Relaxed structures: Pm-3m FeCo(110) on Pm-3m SrTiO3(100)

4 cells of FeCo(110) on 3 of SrTiO3(100), with [001] along [011]; the film is strained by +3.5% and −2.4% in the plane and −0.6% along its normal. The learned potential PET-MAD placed the film on the substrate, for up to three pairs of terminations. DFT then relaxed up to 6 Å on each side of the interface, with the rest of the substrate held and the rest of the film rigid, and the same atoms of each slab alone.

The interface (24 Co, 24 Fe, 45 O, 15 Sr and 15 Ti atoms), relaxed in r2SCAN+rVV10:
123
Lattice="3.902 3.902 0 -7.804 3.902 0 0 0 43.2" pbc="T T F"
O -1.954 1.948 6.766
O 1.948 1.948 6.766
O -1.954 5.85 6.766
Sr -7.8 3.904 6.974
Sr -3.898 3.904 6.974
Sr 0.004 3.904 6.974
O -0.001 1.949 8.712
Ti -1.95 1.952 8.666
Ti 1.952 1.952 8.666
O -5.854 3.9 8.711
O -1.952 3.9 8.711
O 1.95 3.9 8.711
O -3.903 5.851 8.712
Ti -1.95 5.854 8.666
O -0.001 5.851 8.712
Sr 0.002 0.001 10.72
O -1.952 1.949 10.677
O 1.95 1.949 10.677
Sr -3.9 3.903 10.72
Sr 0.002 3.903 10.72
O -1.952 5.851 10.677
O -3.902 1.951 12.613
Ti -1.951 1.951 12.613
O 0 1.951 12.613
Ti 1.951 1.951 12.613
O -5.853 3.902 12.613
O -1.951 3.902 12.613
O 1.951 3.902 12.613
O -3.902 5.853 12.613
Ti -1.951 5.853 12.613
Sr 0 0 14.563
O -1.951 1.951 14.563
O 1.951 1.951 14.563
Sr -3.902 3.902 14.563
Sr 0 3.902 14.563
O -1.951 5.853 14.563
O -3.902 1.951 16.515
Ti -1.951 1.951 16.515
O 0 1.951 16.515
Ti 1.951 1.951 16.515
O -5.853 3.902 16.515
O -1.951 3.902 16.515
O 1.951 3.902 16.515
O -3.902 5.853 16.515
Ti -1.951 5.853 16.515
Sr 0 0 18.465
O -1.951 1.951 18.465
O 1.951 1.951 18.465
Sr -3.902 3.902 18.465
Sr 0 3.902 18.465
O -1.951 5.853 18.465
O -0.009 1.947 20.376
O -3.889 1.955 20.376
Ti -1.955 1.951 20.413
Ti 1.936 1.962 20.393
O -1.953 3.891 20.377
O 1.959 3.913 20.376
Ti -1.945 5.842 20.394
O -5.851 3.902 20.494
O -3.9 5.853 20.494
O 1.765 2.137 22.327
O -1.763 5.669 22.327
Sr -0.083 0.081 22.353
Sr -3.822 3.82 22.352
Sr -0.002 3.901 22.443
O -1.95 1.951 22.453
O -5.853 3.902 23.945
O -3.902 5.851 23.944
Ti -5.79 5.79 24.152
Ti -2.018 5.919 24.153
O 0.058 1.9 24.508
O -3.957 2.002 24.508
Ti -1.952 1.952 24.537
O 2.004 3.846 24.505
O -2.001 3.956 24.505
Fe 0.416 1.498 26.449
Fe -4.313 2.399 26.449
Fe 2.405 3.49 26.45
Fe -2.396 4.312 26.45
Co -4.918 4.923 26.666
Co -2.879 6.78 26.669
Co 0.003 3.901 26.806
Co -1.948 1.95 26.887
Co -0.483 0.484 28.583
Co 1.471 2.433 28.579
Co -3.411 3.413 28.582
Fe -5.849 3.901 28.556
Co -1.463 5.366 28.58
Fe -3.898 5.851 28.557
Fe -0.955 2.94 28.684
Fe 0.963 4.86 28.684
Fe 0.497 1.456 30.585
Co -1.949 1.951 30.646
Fe -4.395 2.446 30.585
Fe 2.448 3.407 30.586
Fe -2.444 4.397 30.586
Co -4.876 4.877 30.604
Co -2.925 6.829 30.604
Co 0.002 3.902 30.653
Co -0.484 0.486 32.609
Co 1.467 2.437 32.609
Fe -0.972 2.925 32.609
Co -3.411 3.413 32.609
Fe -5.849 3.9 32.609
Fe 0.979 4.876 32.609
Co -1.46 5.364 32.609
Fe -3.898 5.851 32.609
Fe 0.491 1.462 34.597
Co -1.947 1.949 34.597
Fe -4.386 2.437 34.597
Fe 2.442 3.413 34.597
Co 0.004 3.9 34.597
Fe -2.435 4.388 34.597
Co -4.874 4.876 34.597
Co -2.923 6.827 34.597
Co -0.484 0.486 36.585
Co 1.467 2.437 36.585
Fe -0.972 2.925 36.585
Co -3.411 3.413 36.585
Fe -5.849 3.9 36.585
Fe 0.979 4.876 36.585
Co -1.46 5.364 36.585
Fe -3.898 5.851 36.585

The strained slab of Pm-3m FeCo(110) alone (24 Co and 24 Fe atoms), relaxed in r2SCAN+rVV10:
48
Lattice="3.902 3.902 0 -7.804 3.902 0 0 0 23.04" pbc="T T F"
Fe 0.499 1.456 6.498
Fe -4.378 2.432 6.498
Fe 2.45 3.407 6.498
Fe -2.428 4.383 6.498
Co -1.94 1.944 6.569
Co 0.011 3.895 6.569
Co -4.867 4.871 6.569
Co -2.915 6.822 6.569
Co -0.478 0.482 8.504
Co 1.473 2.433 8.504
Fe -0.966 2.921 8.481
Co -3.405 3.409 8.504
Fe -5.843 3.897 8.481
Fe 0.985 4.872 8.481
Co -1.454 5.36 8.504
Fe -3.892 5.848 8.481
Fe 0.499 1.456 10.507
Co -1.939 1.943 10.513
Fe -4.378 2.431 10.507
Fe 2.45 3.407 10.507
Co 0.012 3.894 10.513
Fe -2.427 4.382 10.507
Co -4.866 4.87 10.513
Co -2.915 6.821 10.513
Co -0.477 0.481 12.514
Co 1.474 2.432 12.514
Fe -0.965 2.92 12.514
Co -3.404 3.408 12.514
Fe -5.842 3.895 12.514
Fe 0.986 4.871 12.514
Co -1.453 5.359 12.514
Fe -3.891 5.846 12.514
Fe 0.498 1.457 14.502
Co -1.94 1.944 14.502
Fe -4.379 2.432 14.502
Fe 2.449 3.408 14.502
Co 0.011 3.895 14.502
Fe -2.428 4.383 14.502
Co -4.867 4.871 14.502
Co -2.916 6.822 14.502
Co -0.477 0.481 16.49
Co 1.474 2.432 16.49
Fe -0.965 2.92 16.49
Co -3.404 3.408 16.49
Fe -5.842 3.895 16.49
Fe 0.986 4.871 16.49
Co -1.453 5.359 16.49
Fe -3.891 5.846 16.49

The interface (24 Co, 24 Fe, 45 O, 15 Sr and 15 Ti atoms), relaxed in r2SCAN+rVV10:
123
Lattice="3.902 3.902 0 -7.804 3.902 0 0 0 43.2" pbc="T T F"
Ti -2.012 1.905 6.645
Ti 1.89 1.905 6.645
O -3.856 1.98 6.557
O 0.046 1.98 6.557
O -5.815 3.937 6.551
O -1.913 3.937 6.551
O 1.989 3.937 6.551
Ti -2.012 5.806 6.645
O -3.856 5.881 6.557
Sr -3.937 3.886 8.385
Sr -0.035 3.886 8.385
Sr 3.867 3.886 8.385
O -1.932 1.957 8.485
O -5.834 5.859 8.485
O -1.932 5.859 8.485
O -3.88 1.952 10.435
O 0.022 1.952 10.435
O -5.825 3.902 10.436
O -1.923 3.902 10.436
O 1.979 3.902 10.436
O -3.88 5.854 10.435
Ti -1.994 1.948 10.453
Ti 1.908 1.948 10.453
Ti -1.994 5.85 10.453
Sr 0 0 12.375
O -1.951 1.951 12.375
O 1.951 1.951 12.375
Sr -3.902 3.902 12.375
Sr 0 3.902 12.375
O -1.951 5.853 12.375
O -3.902 1.951 14.326
Ti -1.951 1.951 14.326
O 0 1.951 14.326
Ti 1.951 1.951 14.326
O -5.853 3.902 14.326
O -1.951 3.902 14.326
O 1.951 3.902 14.326
O -3.902 5.853 14.326
Ti -1.951 5.853 14.326
Sr 0 0 16.277
O -1.951 1.951 16.277
O 1.951 1.951 16.277
Sr -3.902 3.902 16.277
Sr 0 3.902 16.277
O -1.951 5.853 16.277
O -3.902 1.951 18.228
Ti -1.951 1.951 18.228
O 0 1.951 18.228
Ti 1.951 1.951 18.228
O -5.853 3.902 18.228
O -1.951 3.902 18.228
O 1.951 3.902 18.228
O -3.902 5.853 18.228
Ti -1.951 5.853 18.228
Sr 0 0 20.145
Sr -3.882 3.882 20.136
Sr -0.014 3.916 20.147
O -1.975 5.88 20.133
O -1.901 1.901 20.171
O 1.916 1.985 20.214
O -1.945 3.898 22.035
O 0.004 5.847 22.039
O -5.855 3.92 22.114
Ti -5.846 5.847 22.109
O -3.919 5.857 22.109
O 0.018 1.948 22.241
Ti -1.955 1.954 22.209
O 1.956 3.886 22.24
Ti -1.939 5.839 22.152
Sr -3.892 3.892 23.856
Sr -0.027 3.926 23.936
Sr -3.859 7.763 23.933
O -1.93 5.826 23.991
O -2.075 2.08 24.082
O -5.742 5.752 24.285
Fe -5.606 5.62 26.174
Fe -2.544 2.564 26.595
Co -5.069 3.124 26.82
Co -3.1 5.091 26.816
Co -0.15 2.144 26.884
Co 1.781 4.072 26.881
Fe -0.673 4.598 26.889
Fe -3.593 7.517 26.937
Fe -4.082 4.106 28.713
Fe -1.15 1.173 28.773
Fe 0.809 3.115 28.779
Co -1.655 3.595 28.777
Co -6.492 4.607 28.791
Co 0.33 5.58 28.776
Fe -2.129 6.053 28.755
Co -4.585 6.516 28.791
Co -0.177 2.15 30.792
Fe -2.617 2.64 30.778
Co -5.047 3.123 30.777
Co 1.775 4.102 30.79
Fe -0.662 4.588 30.765
Co -3.101 5.072 30.778
Fe -5.536 5.559 30.781
Fe -3.587 7.512 30.752
Fe -1.149 1.173 32.781
Fe 0.802 3.124 32.781
Co -1.637 3.612 32.781
Fe -4.076 4.099 32.781
Co -6.515 4.587 32.781
Co 0.314 5.563 32.781
Fe -2.125 6.05 32.781
Co -4.564 6.538 32.781
Co -0.174 2.148 34.769
Fe -2.613 2.636 34.769
Co -5.051 3.124 34.769
Co 1.777 4.099 34.769
Fe -0.662 4.587 34.769
Co -3.1 5.075 34.769
Fe -5.539 5.563 34.769
Fe -3.588 7.513 34.769
Fe -1.149 1.173 36.757
Fe 0.802 3.124 36.757
Co -1.637 3.612 36.757
Fe -4.076 4.099 36.757
Co -6.515 4.587 36.757
Co 0.314 5.563 36.757
Fe -2.125 6.05 36.757
Co -4.564 6.538 36.757
